Relaxed structures from a DFT study of O on Bi's site in free-standing monolayer BiOCl

They can include metastable forms and reference structures, such as a clean host or a free molecule. Learned potentials proposed many of the starting structures, and made any amorphous part.

A slab (Bi49Cl50O51, charge +1), relaxed in r2SCAN+rVV10:
150
Lattice="19.2536 0 0 0 19.2536 0 0 0 21" pbc="T T F"
Cl 0.176 3.854 7.674
Cl 15.39 19.116 7.701
Cl 3.865 3.818 7.789
Cl 7.683 3.806 7.834
Cl 11.532 3.849 7.82
Cl 15.369 3.879 7.807
Cl 0.025 7.736 7.812
Cl 3.878 7.741 7.818
Cl 7.691 7.711 7.833
Cl 11.527 7.716 7.821
Cl 15.402 7.718 7.821
Cl 0.023 11.552 7.839
Cl 3.848 11.582 7.846
Cl 7.665 11.596 7.845
Cl 11.526 11.565 7.831
Cl 15.419 11.552 7.824
Cl 11.513 15.391 7.821
Cl 15.421 15.383 7.805
Cl 3.772 15.498 7.751
Cl 11.526 19.226 7.823
Cl 0.05 0.006 7.88
Cl 7.645 15.447 7.859
Cl 0.095 15.465 7.859
Cl 3.826 19.198 7.867
Cl 7.669 19.227 7.863
Bi 1.859 2.167 9.045
Bi 2.096 17.114 9.037
Bi 17.166 17.399 9.112
Bi 5.776 1.941 9.228
Bi 9.645 1.931 9.203
Bi 13.507 1.938 9.205
Bi 17.403 1.861 9.212
Bi 5.78 5.787 9.218
Bi 9.641 5.781 9.193
Bi 13.493 5.762 9.178
Bi 17.327 5.76 9.219
Bi 1.931 5.863 9.202
Bi 1.933 9.62 9.217
Bi 5.78 9.623 9.217
Bi 9.621 9.629 9.207
Bi 13.471 9.612 9.194
Bi 17.327 9.61 9.199
Bi 1.899 13.402 9.248
Bi 9.631 13.476 9.216
Bi 13.468 13.471 9.205
Bi 17.298 13.457 9.216
Bi 9.643 17.322 9.215
Bi 13.434 17.321 9.193
Bi 5.792 13.456 9.252
Bi 5.829 17.367 9.261
O 0.072 2.025 10.324
O 17.155 19.236 10.301
O 1.98 3.9 10.406
O 13.469 3.858 10.446
O 0.018 5.775 10.442
O 15.407 5.784 10.446
O 1.922 15.406 10.443
O 15.377 17.273 10.433
O 13.505 19.24 10.449
O 9.657 0 10.484
O 3.795 1.844 10.493
O 7.716 1.914 10.485
O 11.575 1.924 10.464
O 15.393 1.95 10.464
O 5.773 3.822 10.463
O 9.629 3.848 10.467
O 17.327 3.85 10.459
O 3.868 5.817 10.462
O 7.7 5.764 10.476
O 11.545 5.781 10.458
O 1.938 7.718 10.487
O 5.799 7.707 10.475
O 9.616 7.702 10.463
O 13.47 7.704 10.46
O 17.326 7.685 10.464
O 3.867 9.635 10.49
O 7.7 9.64 10.491
O 11.541 9.633 10.464
O 15.398 9.625 10.465
O 19.251 9.607 10.476
O 1.925 11.531 10.507
O 13.475 11.547 10.471
O 17.329 11.539 10.479
O 5.775 11.568 10.495
O 9.608 11.564 10.483
O 19.251 13.439 10.511
O 3.837 13.486 10.504
O 7.679 13.5 10.496
O 11.543 13.464 10.47
O 15.412 13.46 10.453
O 5.733 15.442 10.504
O 9.619 15.399 10.493
O 13.449 15.382 10.459
O 17.362 15.393 10.473
O 7.717 17.34 10.508
O 11.553 17.321 10.481
O 0.054 17.434 10.521
O 3.768 17.409 10.502
O 5.812 0.01 10.563
O 0.055 18.517 11.446
Bi 11.635 0.01 11.738
Bi 15.516 0.018 11.719
Bi 19.251 3.69 11.731
Bi 15.44 3.823 11.738
Bi 3.798 3.851 11.75
Bi 7.723 3.867 11.718
Bi 11.581 3.857 11.73
Bi 19.241 7.628 11.743
Bi 7.712 7.702 11.749
Bi 11.558 7.692 11.728
Bi 15.395 7.679 11.732
Bi 11.55 11.543 11.743
Bi 15.381 11.527 11.721
Bi 3.838 15.394 11.736
Bi 15.398 15.43 11.745
Bi 7.832 0.015 11.779
Bi 3.869 7.689 11.761
Bi 3.862 11.529 11.773
Bi 7.713 11.54 11.767
Bi 19.239 11.455 11.766
Bi 19.143 15.244 11.816
Bi 7.725 15.396 11.764
Bi 11.572 15.391 11.753
O 1.215 18.766 11.842
Bi 4.075 0.088 11.873
Cl 17.308 1.97 13.02
Cl 9.643 1.921 13.127
Cl 13.472 1.937 13.105
Cl 2.036 2.119 13.135
Cl 1.973 5.792 13.089
Cl 5.786 5.78 13.115
Cl 9.618 5.77 13.107
Cl 13.456 5.798 13.1
Cl 17.324 5.793 13.099
Cl 1.929 9.632 13.131
Cl 5.787 9.648 13.135
Cl 9.614 9.639 13.122
Cl 13.472 9.633 13.107
Cl 17.326 9.62 13.118
Cl 1.896 13.51 13.139
Cl 5.737 13.523 13.132
Cl 9.601 13.491 13.128
Cl 13.462 13.461 13.114
Cl 17.236 17.18 13.103
Cl 9.63 17.326 13.136
Cl 13.477 17.282 13.098
Cl 5.723 1.844 13.184
Cl 17.399 13.513 13.154
Cl 5.721 17.401 13.166
Cl 1.861 17.368 13.326

A slab (Bi49Cl50O51, charge +1), relaxed in rev-vdW-DF2:
150
Lattice="19.3842 0 0 0 19.3842 0 0 0 21" pbc="T T F"
Cl 0.165 3.897 7.626
Cl 3.898 3.852 7.736
Cl 3.807 15.593 7.701
Cl 15.495 19.247 7.664
Cl 7.732 3.83 7.786
Cl 11.609 3.875 7.771
Cl 15.481 3.9 7.76
Cl 0.023 7.787 7.764
Cl 3.905 7.792 7.768
Cl 7.744 7.763 7.783
Cl 11.606 7.768 7.773
Cl 15.506 7.771 7.771
Cl 0.019 11.632 7.789
Cl 11.605 11.645 7.784
Cl 15.524 11.632 7.777
Cl 3.875 11.663 7.796
Cl 7.718 11.676 7.797
Cl 11.593 15.496 7.775
Cl 15.534 15.493 7.762
Cl 0.087 15.562 7.801
Cl 7.688 15.559 7.811
Cl 3.841 19.325 7.809
Cl 0.071 19.381 7.831
Cl 7.712 19.357 7.813
Cl 11.606 19.356 7.776
Bi 1.88 2.179 8.999
Bi 2.103 17.238 8.981
Bi 13.585 5.801 9.139
Bi 17.3 17.506 9.089
Bi 9.711 1.944 9.163
Bi 17.526 1.871 9.176
Bi 5.813 1.95 9.19
Bi 13.6 1.95 9.165
Bi 5.819 5.826 9.176
Bi 9.706 5.819 9.153
Bi 17.445 5.798 9.175
Bi 1.944 5.902 9.158
Bi 1.944 9.686 9.176
Bi 5.82 9.69 9.176
Bi 9.686 9.696 9.168
Bi 13.563 9.678 9.154
Bi 17.443 9.675 9.158
Bi 1.913 13.493 9.202
Bi 17.418 13.549 9.178
Bi 5.827 13.552 9.211
Bi 9.696 13.57 9.178
Bi 13.56 13.565 9.169
Bi 9.71 17.442 9.177
Bi 13.532 17.441 9.157
Bi 5.866 17.488 9.22
O 0.088 2.021 10.3
O 17.289 19.365 10.291
O 11.652 1.936 10.438
O 15.504 1.96 10.437
O 5.805 3.844 10.438
O 1.993 3.931 10.378
O 9.695 3.873 10.441
O 13.561 3.882 10.421
O 17.451 3.868 10.431
O 0.017 5.807 10.419
O 7.75 5.802 10.449
O 11.625 5.82 10.431
O 15.514 5.821 10.42
O 3.895 5.857 10.436
O 17.444 7.738 10.438
O 5.838 7.76 10.449
O 9.681 7.753 10.437
O 13.562 7.754 10.434
O 11.62 9.699 10.44
O 15.502 9.688 10.44
O 13.567 11.628 10.447
O 11.621 13.557 10.447
O 15.52 13.555 10.434
O 1.925 15.508 10.413
O 13.544 15.488 10.438
O 17.488 15.511 10.447
O 15.485 17.393 10.416
O 13.6 19.373 10.429
O 5.848 0.013 10.541
O 9.722 0.001 10.459
O 3.797 1.843 10.459
O 7.767 1.927 10.457
O 1.949 7.77 10.462
O 3.892 9.7 10.463
O 7.753 9.706 10.466
O 19.381 9.67 10.45
O 1.937 11.609 10.48
O 5.814 11.646 10.469
O 9.673 11.644 10.458
O 17.446 11.616 10.454
O 19.38 13.528 10.485
O 3.86 13.577 10.476
O 7.729 13.595 10.472
O 9.684 15.506 10.468
O 5.764 15.555 10.477
O 11.632 17.441 10.458
O 7.767 17.46 10.48
O 0.097 17.568 10.499
O 3.765 17.551 10.48
O 0.017 18.635 11.513
Bi 11.709 0.011 11.728
Bi 15.62 0.019 11.71
Bi 0.004 3.718 11.71
Bi 15.547 3.848 11.731
Bi 3.827 3.882 11.737
Bi 7.775 3.892 11.709
Bi 11.66 3.883 11.719
Bi 3.894 7.743 11.749
Bi 11.637 7.744 11.717
Bi 15.501 7.729 11.722
Bi 19.371 7.682 11.732
Bi 7.764 7.754 11.738
Bi 11.629 11.623 11.734
Bi 15.486 11.604 11.713
Bi 3.853 15.506 11.726
Bi 11.65 15.499 11.745
Bi 15.505 15.532 11.74
Bi 7.876 0.016 11.769
Bi 19.368 11.535 11.756
Bi 3.887 11.61 11.76
Bi 7.764 11.621 11.756
Bi 19.294 15.353 11.801
Bi 7.773 15.505 11.754
Bi 4.086 0.083 11.864
O 1.146 18.939 11.952
Cl 17.406 2.003 13.034
Cl 9.703 1.937 13.125
Cl 13.562 1.954 13.102
Cl 2.066 2.135 13.142
Cl 1.991 5.83 13.087
Cl 5.823 5.814 13.112
Cl 9.682 5.809 13.104
Cl 13.548 5.837 13.098
Cl 17.441 5.832 13.094
Cl 1.944 9.698 13.129
Cl 5.825 9.714 13.132
Cl 9.678 9.705 13.119
Cl 13.563 9.698 13.105
Cl 17.444 9.686 13.116
Cl 1.91 13.605 13.136
Cl 5.768 13.622 13.128
Cl 9.662 13.584 13.126
Cl 13.556 13.551 13.114
Cl 17.519 13.599 13.148
Cl 17.348 17.283 13.123
Cl 9.689 17.443 13.134
Cl 13.565 17.399 13.1
Cl 5.768 1.864 13.177
Cl 5.759 17.513 13.161
Cl 1.907 17.422 13.374

A slab (Bi49Cl50O51, net moment 1 μB), relaxed in rev-vdW-DF2:
150
Lattice="19.3842 0 0 0 19.3842 0 0 0 21" pbc="T T F"
Cl 0.143 3.914 7.736
Cl 15.469 19.244 7.739
Cl 19.367 0.017 7.831
Cl 15.452 3.932 7.848
Cl 3.886 15.497 7.764
Cl 3.876 3.843 7.856
Cl 7.738 3.849 7.893
Cl 11.594 3.886 7.877
Cl 0.017 7.781 7.873
Cl 3.894 7.769 7.876
Cl 7.743 7.75 7.891
Cl 11.609 7.774 7.88
Cl 15.497 7.789 7.877
Cl 0.01 11.622 7.891
Cl 3.875 11.618 7.881
Cl 7.747 11.637 7.893
Cl 11.632 11.64 7.891
Cl 15.533 11.644 7.893
Cl 0.07 15.528 7.859
Cl 7.765 15.51 7.882
Cl 11.614 15.491 7.877
Cl 15.539 15.508 7.857
Cl 3.853 19.311 7.858
Cl 7.76 19.374 7.892
Cl 11.601 19.367 7.874
Bi 2.148 17.238 8.996
Bi 1.837 2.104 9.162
Bi 17.284 17.548 9.164
Bi 5.784 1.918 9.308
Bi 9.687 1.936 9.28
Bi 17.476 1.91 9.258
Bi 13.571 1.956 9.289
Bi 5.8 5.802 9.296
Bi 9.689 5.814 9.275
Bi 13.568 5.817 9.26
Bi 17.429 5.815 9.289
Bi 1.933 5.864 9.275
Bi 1.944 9.677 9.29
Bi 5.818 9.681 9.288
Bi 9.688 9.697 9.285
Bi 13.571 9.696 9.275
Bi 17.449 9.698 9.279
Bi 1.928 13.5 9.302
Bi 5.829 13.557 9.313
Bi 9.705 13.567 9.288
Bi 13.584 13.586 9.296
Bi 17.468 13.601 9.307
Bi 9.708 17.441 9.29
Bi 5.885 17.458 9.303
Bi 13.523 17.452 9.277
O 17.292 0.007 10.376
O 19.379 2.094 10.375
O 3.807 1.843 10.544
O 15.485 1.979 10.546
O 1.971 3.899 10.504
O 13.542 3.892 10.536
O 17.406 3.9 10.546
O 0.003 5.8 10.537
O 15.492 5.842 10.536
O 3.863 13.551 10.548
O 1.925 15.521 10.483
O 5.834 15.521 10.549
O 17.542 15.578 10.543
O 15.486 17.414 10.505
O 3.861 17.457 10.482
O 0.153 17.659 10.521
O 1.723 19.229 10.522
O 13.584 19.381 10.538
O 9.711 0.004 10.57
O 7.749 1.922 10.569
O 11.639 1.943 10.557
O 5.791 3.831 10.556
O 9.68 3.873 10.563
O 3.881 5.829 10.56
O 7.739 5.796 10.569
O 11.616 5.826 10.554
O 5.825 7.748 10.564
O 17.442 7.745 10.557
O 1.942 7.757 10.574
O 9.678 7.754 10.559
O 13.558 7.768 10.554
O 3.887 9.691 10.572
O 7.752 9.695 10.575
O 11.63 9.706 10.559
O 15.51 9.704 10.563
O 19.381 9.673 10.569
O 1.932 11.606 10.582
O 5.82 11.631 10.576
O 9.689 11.632 10.575
O 13.588 11.645 10.568
O 17.461 11.634 10.568
O 0.017 13.554 10.608
O 7.753 13.564 10.576
O 11.636 13.559 10.564
O 15.553 13.592 10.556
O 9.693 15.497 10.572
O 13.555 15.504 10.56
O 11.627 17.443 10.575
O 7.778 17.452 10.583
O 5.829 19.367 10.61
O 0.529 18.854 11.067
Bi 11.69 0.013 11.844
Bi 15.646 0.034 11.814
Bi 19.352 3.739 11.813
Bi 3.812 3.835 11.847
Bi 7.753 3.878 11.827
Bi 11.64 3.886 11.838
Bi 15.52 3.866 11.846
Bi 15.498 7.745 11.838
Bi 19.371 7.695 11.843
Bi 7.753 7.75 11.849
Bi 11.631 7.753 11.834
Bi 3.896 11.624 11.846
Bi 11.635 11.631 11.849
Bi 15.507 11.633 11.827
Bi 7.762 15.489 11.847
Bi 3.831 15.557 11.84
Bi 15.553 15.572 11.848
Bi 3.947 0.015 11.928
Bi 7.819 0.003 11.863
Bi 3.884 7.731 11.858
Bi 7.766 11.619 11.865
Bi 19.381 11.567 11.862
Bi 19.377 15.44 11.924
Bi 11.656 15.501 11.858
Cl 9.685 1.937 13.244
Cl 2.01 1.984 13.159
Cl 13.54 1.962 13.228
Cl 17.367 2.018 13.16
Cl 1.976 5.808 13.215
Cl 5.811 5.8 13.237
Cl 9.67 5.809 13.234
Cl 13.534 5.85 13.232
Cl 17.423 5.844 13.227
Cl 1.939 9.69 13.249
Cl 5.822 9.697 13.25
Cl 9.686 9.697 13.248
Cl 13.574 9.713 13.234
Cl 17.447 9.697 13.244
Cl 1.909 13.621 13.234
Cl 5.807 13.576 13.237
Cl 9.687 13.562 13.25
Cl 13.583 13.573 13.236
Cl 2.084 17.298 13.242
Cl 9.693 17.445 13.249
Cl 13.576 17.408 13.215
Cl 17.398 17.375 13.16
Cl 5.761 17.472 13.234
Cl 5.723 1.826 13.264
Cl 17.553 13.658 13.26

A slab (Bi49Cl50O51, charge -1, net moment 2 μB), relaxed in r2SCAN+rVV10:
150
Lattice="19.2536 0 0 0 19.2536 0 0 0 21" pbc="T T F"
Cl 0.199 3.876 7.696
Cl 0.199 15.378 7.696
Cl 15.31 0 7.786
Cl 15.361 3.896 7.842
Cl 15.361 15.357 7.841
Cl 0.051 0 7.902
Cl 3.839 0 7.947
Cl 7.664 0 7.922
Cl 11.526 0 7.873
Cl 3.856 3.818 7.854
Cl 7.676 3.808 7.892
Cl 11.518 3.855 7.863
Cl 0.019 7.729 7.853
Cl 3.872 7.719 7.858
Cl 7.695 7.687 7.871
Cl 11.52 7.701 7.855
Cl 15.399 7.715 7.851
Cl 0.019 11.524 7.853
Cl 3.873 11.534 7.858
Cl 15.398 11.538 7.851
Cl 7.694 11.567 7.871
Cl 11.52 11.552 7.855
Cl 3.856 15.436 7.853
Cl 7.676 15.445 7.892
Cl 11.518 15.398 7.863
Bi 1.854 2.177 9.143
Bi 1.854 17.077 9.142
Bi 13.478 5.765 9.247
Bi 13.478 13.488 9.247
Bi 5.728 1.902 9.334
Bi 9.627 1.922 9.276
Bi 13.508 1.917 9.259
Bi 17.364 1.876 9.272
Bi 5.772 5.771 9.305
Bi 9.626 5.769 9.263
Bi 17.312 5.781 9.281
Bi 1.937 5.865 9.282
Bi 1.927 9.627 9.282
Bi 5.783 9.627 9.281
Bi 9.617 9.627 9.262
Bi 13.468 9.627 9.255
Bi 17.33 9.627 9.259
Bi 1.937 13.389 9.282
Bi 5.772 13.482 9.305
Bi 9.626 13.484 9.263
Bi 17.312 13.473 9.281
Bi 9.626 17.331 9.276
Bi 13.508 17.337 9.258
Bi 5.728 17.352 9.334
Bi 17.363 17.377 9.271
O 0.021 2.155 10.341
O 0.021 17.098 10.339
O 17.234 0 10.396
O 9.65 0 10.549
O 13.51 0 10.517
O 11.563 1.925 10.53
O 15.404 1.954 10.526
O 5.761 3.82 10.548
O 9.618 3.845 10.539
O 1.989 3.913 10.493
O 13.468 3.866 10.512
O 17.287 3.888 10.527
O 0.008 5.783 10.508
O 3.865 5.83 10.539
O 7.693 5.756 10.549
O 11.54 5.777 10.52
O 15.392 5.808 10.503
O 5.804 7.706 10.544
O 9.614 7.692 10.522
O 13.459 7.711 10.519
O 17.322 7.697 10.52
O 3.869 9.627 10.535
O 7.713 9.627 10.547
O 11.532 9.627 10.518
O 15.396 9.627 10.512
O 19.242 9.627 10.531
O 5.804 11.548 10.544
O 13.459 11.542 10.519
O 9.614 11.562 10.522
O 17.321 11.557 10.52
O 3.865 13.424 10.539
O 15.392 13.446 10.503
O 0.008 13.471 10.508
O 7.693 13.497 10.549
O 11.54 13.476 10.52
O 1.989 15.341 10.492
O 5.761 15.433 10.548
O 9.618 15.409 10.539
O 13.468 15.388 10.512
O 17.287 15.366 10.527
O 11.564 17.329 10.53
O 15.404 17.299 10.525
O 3.77 1.837 10.604
O 7.707 1.905 10.565
O 1.927 7.728 10.554
O 1.927 11.526 10.554
O 7.707 17.348 10.564
O 3.77 17.416 10.603
O 5.783 0 10.66
O 1.383 -0.001 11.141
Bi 7.805 0 11.836
Bi 11.633 0 11.79
Bi 15.554 0 11.769
Bi 3.791 3.824 11.847
Bi 11.574 3.845 11.787
Bi 15.417 3.836 11.8
Bi 19.217 3.769 11.786
Bi 7.707 3.851 11.793
Bi 3.869 7.701 11.822
Bi 7.711 7.704 11.811
Bi 11.548 7.697 11.783
Bi 15.385 7.701 11.783
Bi 19.238 7.688 11.802
Bi 3.869 11.553 11.822
Bi 7.711 11.55 11.811
Bi 11.548 11.557 11.783
Bi 15.385 11.553 11.783
Bi 19.238 11.567 11.802
Bi 3.792 15.431 11.847
Bi 7.707 15.403 11.793
Bi 11.574 15.409 11.787
Bi 15.417 15.418 11.8
Bi 19.217 15.486 11.786
O 0.476 0 11.932
Bi 4.017 0.001 11.977
Cl 17.29 2.026 13.12
Cl 17.291 17.227 13.12
Cl 9.643 1.928 13.216
Cl 13.465 1.952 13.186
Cl 1.964 5.827 13.175
Cl 5.789 5.792 13.213
Cl 9.62 5.769 13.196
Cl 13.45 5.812 13.187
Cl 17.307 5.814 13.186
Cl 1.911 9.627 13.198
Cl 5.814 9.627 13.218
Cl 9.626 9.627 13.201
Cl 13.459 9.627 13.186
Cl 17.319 9.626 13.18
Cl 1.963 13.426 13.175
Cl 13.45 13.442 13.187
Cl 17.307 13.439 13.186
Cl 5.789 13.462 13.213
Cl 9.62 13.485 13.196
Cl 9.643 17.325 13.216
Cl 13.465 17.302 13.187
Cl 5.737 1.865 13.269
Cl 2.039 2.195 13.304
Cl 2.039 17.06 13.303
Cl 5.737 17.388 13.269

A slab (Bi49Cl50O51, charge -1, net moment 2 μB), relaxed in rev-vdW-DF2:
150
Lattice="19.3842 0 0 0 19.3842 0 0 0 21" pbc="T T F"
Cl 15.417 0 7.748
Cl 0.194 3.922 7.659
Cl 0.194 15.462 7.658
Cl 11.604 0 7.828
Cl 3.887 3.847 7.81
Cl 7.724 3.83 7.849
Cl 11.596 3.88 7.818
Cl 15.472 3.921 7.801
Cl 7.749 7.738 7.825
Cl 0.022 7.782 7.811
Cl 3.902 7.769 7.813
Cl 11.602 7.752 7.81
Cl 15.505 7.768 7.807
Cl 0.022 11.602 7.811
Cl 3.902 11.615 7.813
Cl 7.749 11.646 7.825
Cl 11.602 11.632 7.81
Cl 15.505 11.615 7.807
Cl 3.887 15.537 7.809
Cl 11.596 15.504 7.817
Cl 15.472 15.464 7.801
Cl 7.724 15.555 7.849
Cl 0.067 0 7.857
Cl 3.857 0 7.903
Cl 7.705 0 7.878
Bi 1.881 2.188 9.109
Bi 1.881 17.196 9.108
Bi 9.697 1.935 9.24
Bi 13.606 1.93 9.225
Bi 17.491 1.887 9.244
Bi 9.694 5.807 9.227
Bi 13.573 5.804 9.213
Bi 17.433 5.817 9.247
Bi 1.95 5.904 9.246
Bi 1.94 9.692 9.247
Bi 5.826 9.692 9.243
Bi 9.686 9.692 9.225
Bi 13.563 9.692 9.219
Bi 17.449 9.692 9.225
Bi 1.95 13.48 9.246
Bi 9.694 13.577 9.227
Bi 13.573 13.58 9.212
Bi 17.434 13.567 9.247
Bi 9.697 17.45 9.24
Bi 13.606 17.454 9.225
Bi 17.491 17.497 9.243
Bi 5.771 1.913 9.3
Bi 5.812 5.812 9.268
Bi 5.812 13.573 9.268
Bi 5.771 17.472 9.3
O 0.037 2.153 10.325
O 0.037 17.23 10.323
O 17.368 0 10.39
O 9.718 0 10.529
O 13.607 0 10.503
O 7.758 1.916 10.54
O 11.644 1.936 10.508
O 15.513 1.965 10.509
O 5.796 3.841 10.529
O 2.005 3.945 10.476
O 9.686 3.868 10.517
O 13.561 3.89 10.492
O 17.413 3.907 10.507
O 0.01 5.819 10.492
O 7.746 5.793 10.527
O 11.62 5.815 10.498
O 15.5 5.845 10.485
O 3.894 5.869 10.52
O 9.682 7.742 10.499
O 1.942 7.782 10.535
O 5.847 7.759 10.521
O 13.553 7.761 10.497
O 17.442 7.75 10.501
O 3.898 9.692 10.512
O 7.769 9.692 10.525
O 11.613 9.692 10.497
O 15.503 9.692 10.492
O 19.375 9.692 10.512
O 1.942 11.603 10.535
O 5.847 11.625 10.521
O 9.682 11.642 10.499
O 13.553 11.623 10.497
O 17.442 11.634 10.501
O 3.894 13.515 10.52
O 15.5 13.539 10.485
O 0.01 13.565 10.492
O 7.746 13.591 10.527
O 11.621 13.569 10.498
O 2.005 15.44 10.476
O 5.796 15.544 10.529
O 9.686 15.516 10.517
O 13.561 15.495 10.491
O 17.413 15.478 10.507
O 11.644 17.448 10.508
O 15.513 17.419 10.508
O 7.758 17.468 10.54
O 5.818 0 10.643
O 3.772 1.836 10.581
O 3.772 17.548 10.581
O 1.323 -0.001 11.25
Bi 7.855 0 11.832
Bi 11.712 0 11.785
Bi 15.662 0 11.767
Bi 19.36 3.791 11.778
Bi 3.821 3.859 11.847
Bi 7.76 3.874 11.787
Bi 11.655 3.87 11.781
Bi 15.526 3.861 11.8
Bi 11.629 7.748 11.776
Bi 19.37 7.741 11.798
Bi 3.897 7.756 11.815
Bi 7.766 7.755 11.803
Bi 15.494 7.753 11.778
Bi 3.896 11.629 11.815
Bi 7.766 11.629 11.803
Bi 11.629 11.636 11.776
Bi 15.494 11.632 11.778
Bi 19.37 11.644 11.798
Bi 3.821 15.527 11.847
Bi 7.76 15.51 11.787
Bi 11.655 15.514 11.781
Bi 15.526 15.523 11.799
Bi 19.36 15.594 11.778
Bi 4.029 0.001 11.972
O 0.432 -0.001 12.079
Cl 17.385 2.065 13.147
Cl 17.386 17.319 13.147
Cl 9.703 1.941 13.218
Cl 13.551 1.968 13.191
Cl 5.831 5.827 13.214
Cl 9.686 5.807 13.197
Cl 1.984 5.872 13.179
Cl 13.541 5.851 13.19
Cl 17.426 5.858 13.188
Cl 1.93 9.692 13.201
Cl 5.856 9.692 13.219
Cl 9.693 9.692 13.202
Cl 13.551 9.692 13.187
Cl 17.439 9.692 13.184
Cl 1.984 13.511 13.179
Cl 13.541 13.533 13.19
Cl 17.426 13.526 13.188
Cl 5.831 13.557 13.214
Cl 9.686 13.577 13.197
Cl 9.703 17.443 13.218
Cl 13.552 17.417 13.191
Cl 5.782 1.882 13.266
Cl 2.078 2.241 13.342
Cl 2.078 17.145 13.341
Cl 5.782 17.502 13.267

A slab (Bi49Cl50O51, charge -2, net moment 1 μB), relaxed in rev-vdW-DF2:
150
Lattice="19.3842 0 0 0 19.3842 0 0 0 21" pbc="T T F"
Cl 15.378 0.005 7.737
Cl 0.159 3.914 7.713
Cl 0.087 15.386 7.688
Cl 11.597 0.002 7.835
Cl 3.88 3.861 7.826
Cl 7.75 3.861 7.84
Cl 11.606 3.885 7.824
Cl 15.472 3.922 7.814
Cl 7.754 7.749 7.822
Cl 0.017 7.772 7.827
Cl 3.89 7.77 7.82
Cl 11.615 7.753 7.814
Cl 15.51 7.762 7.821
Cl 0.013 11.595 7.827
Cl 3.892 11.615 7.821
Cl 7.756 11.632 7.822
Cl 11.609 11.619 7.813
Cl 15.5 11.603 7.815
Cl 15.449 15.446 7.801
Cl 3.917 15.496 7.823
Cl 7.754 15.524 7.842
Cl 11.596 15.5 7.823
Cl 0.009 19.374 7.816
Cl 3.872 0.007 7.899
Cl 7.741 0.007 7.862
Bi 1.901 2.109 9.191
Bi 9.695 5.808 9.247
Bi 13.578 5.802 9.241
Bi 9.688 9.692 9.241
Bi 13.568 9.688 9.241
Bi 9.687 13.577 9.247
Bi 13.569 13.574 9.237
Bi 1.865 17.331 9.193
Bi 13.591 17.452 9.25
Bi 17.467 17.481 9.242
Bi 5.788 1.922 9.308
Bi 9.697 1.931 9.263
Bi 13.604 1.927 9.252
Bi 17.492 1.876 9.266
Bi 5.816 5.815 9.277
Bi 17.446 5.8 9.277
Bi 1.946 5.868 9.272
Bi 1.934 9.701 9.264
Bi 5.819 9.698 9.256
Bi 17.454 9.692 9.251
Bi 1.938 13.549 9.257
Bi 5.805 13.583 9.269
Bi 17.441 13.582 9.256
Bi 5.773 17.468 9.304
Bi 9.689 17.453 9.263
O 19.372 17.201 10.312
O 0.024 2.132 10.362
O 17.318 19.37 10.378
O 9.704 0.001 10.547
O 13.595 -0.001 10.522
O 11.638 1.937 10.532
O 15.504 1.97 10.533
O 1.999 3.921 10.518
O 5.828 3.87 10.536
O 9.691 3.876 10.531
O 13.557 3.891 10.518
O 17.417 3.899 10.544
O 0.012 5.805 10.53
O 7.755 5.815 10.537
O 11.623 5.82 10.52
O 15.504 5.839 10.513
O 3.895 5.865 10.532
O 17.449 7.745 10.527
O 1.938 7.774 10.549
O 5.839 7.764 10.534
O 9.688 7.751 10.518
O 13.56 7.759 10.522
O 3.888 9.696 10.527
O 7.764 9.693 10.53
O 11.619 9.688 10.514
O 15.508 9.689 10.515
O 19.378 9.693 10.536
O 1.936 11.621 10.542
O 5.835 11.625 10.533
O 9.686 11.63 10.517
O 13.552 11.614 10.519
O 17.446 11.633 10.523
O 3.892 13.535 10.53
O 15.487 13.534 10.506
O 0.003 13.58 10.516
O 7.754 13.575 10.538
O 11.617 13.56 10.522
O 1.994 15.478 10.516
O 5.819 15.521 10.536
O 9.687 15.512 10.53
O 13.546 15.488 10.51
O 17.388 15.47 10.53
O 11.635 17.448 10.531
O 15.49 17.405 10.53
O 5.809 0.007 10.612
O 3.842 1.912 10.579
O 7.761 1.928 10.554
O 3.849 17.489 10.571
O 7.755 17.461 10.554
O 1.856 19.298 10.677
O 0.791 0.036 11.474
Bi 7.791 0 11.838
Bi 11.688 -0.001 11.806
Bi 19.367 3.763 11.807
Bi 7.758 3.876 11.809
Bi 11.65 3.871 11.801
Bi 15.527 3.853 11.826
Bi 11.631 7.75 11.796
Bi 15.502 7.748 11.8
Bi 19.379 7.734 11.818
Bi 3.889 7.758 11.821
Bi 7.764 7.759 11.812
Bi 3.884 11.643 11.815
Bi 7.758 11.632 11.81
Bi 11.628 11.63 11.795
Bi 15.5 11.634 11.794
Bi 19.376 11.655 11.809
Bi 7.75 15.511 11.809
Bi 11.643 15.509 11.8
Bi 15.515 15.515 11.82
Bi 19.355 15.612 11.786
Bi 15.654 19.372 11.782
Bi 3.894 0.01 11.923
Bi 3.853 3.861 11.865
Bi 3.838 15.54 11.85
Cl 9.702 1.947 13.241
Cl 13.539 1.97 13.227
Cl 17.376 2.048 13.177
Cl 5.847 5.85 13.245
Cl 9.693 5.824 13.231
Cl 1.984 5.873 13.22
Cl 13.541 5.853 13.228
Cl 17.427 5.857 13.229
Cl 1.933 9.697 13.231
Cl 5.845 9.695 13.241
Cl 9.695 9.69 13.234
Cl 13.554 9.687 13.223
Cl 17.441 9.69 13.219
Cl 1.976 13.526 13.216
Cl 5.843 13.542 13.241
Cl 13.531 13.524 13.228
Cl 17.416 13.521 13.224
Cl 9.689 13.562 13.23
Cl 17.358 17.326 13.173
Cl 9.699 17.441 13.24
Cl 13.531 17.414 13.226
Cl 5.839 1.953 13.263
Cl 2.128 2.172 13.312
Cl 2.072 17.26 13.272
Cl 5.832 17.448 13.266
